Crystal record: CaSnWO6 (P312)

This crystal was modelled from SrSnTeO6 (P312; itself a constructed crystal) by replacing Te by W, then replacing Sr by Ca.

The geometry is from r2SCAN (our DFT code, 500 eV cutoff) under symmetry constraints. Values from the hybrid HSE06 (VASP) and PBEsol (our DFT code) follow a separate relaxation.

Computing times, on virtual CPUs of a shared AMD EPYC server
Method | k-points | One run
r2SCAN (our DFT code) | 5×5×5 | 37 s on 1 CPU
PBEsol (our DFT code) | 5×5×5 | 19 s on 1 CPU
r2SCAN+D3(BJ)-ATM (our DFT code) | 5×5×5 | 22 s on 1 CPU
MS-PBEl (VASP) | 5×5×5 | not given
DD-RSH-CAM (our DFT code) | 3×3×3 | 56 s on 1 CPU
HSE06 (VASP) | 3×3×3 | not given
One run is the wall time to compute the 9-atom cell from scratch, at fixed geometry with those k-points, plus any analysis of its bands, orbitals and charges, which differs between methods. One run of DD-RSH-CAM (our DFT code) leaves out the run for its permittivity. Semilocal runs correct the energies, forces and stresses of HSE06 (VASP) for a coarse k-mesh, and a single run's time leaves them out.

Spin-orbit coupling is left out of the properties listed below, though the crystal holds W. The HSE06 k-mesh is coarse, which can put its gap about 0.05 eV off.

The crystal is trigonal (P312). Its primitive cell in fractional coordinates:
a, b, c = 5.293, 5.293, 4.952 Å; α, β, γ = 90°, 90°, 120°
O 0.3802 0.0186 0.7181
O 0.9814 0.3615 0.7181
O 0.6385 0.6198 0.7181
O 0.9814 0.6198 0.2819
O 0.6385 0.0186 0.2819
O 0.3802 0.3615 0.2819
Ca 0 0 0
Sn 0.3333 0.6667 0.5
W 0.6667 0.3333 0.5

Ca has 6 O at 2.41 Å; Sn has 6 O at 2.06 Å; W has 6 O at 1.93 Å.

Band gap (eV): r2SCAN gives 3.07, HSE06 gives 4.12, PBEsol gives 2.60
Formation energy (eV/atom): r2SCAN gives −2.405, HSE06 gives −2.244, PBEsol gives −2.268
Volume per atom (Å³): r2SCAN gives 13.35, HSE06 gives 13.48, PBEsol gives 13.30
Mean static permittivity: r2SCAN gives 17.4, PBEsol gives 18.8
Bulk modulus (GPa): PBEsol gives 101
Harmonic-mean electron mass (m_e): r2SCAN gives 0.775, HSE06 gives 0.754, PBEsol gives 0.676

In r2SCAN the gap is indirect; the valence edge is mainly O p. The hybrid DD-RSH-CAM in our DFT code disagrees on the band gap, giving 5.45 eV.

At 0 K, r2SCAN finds no imaginary vibration at the zone centre.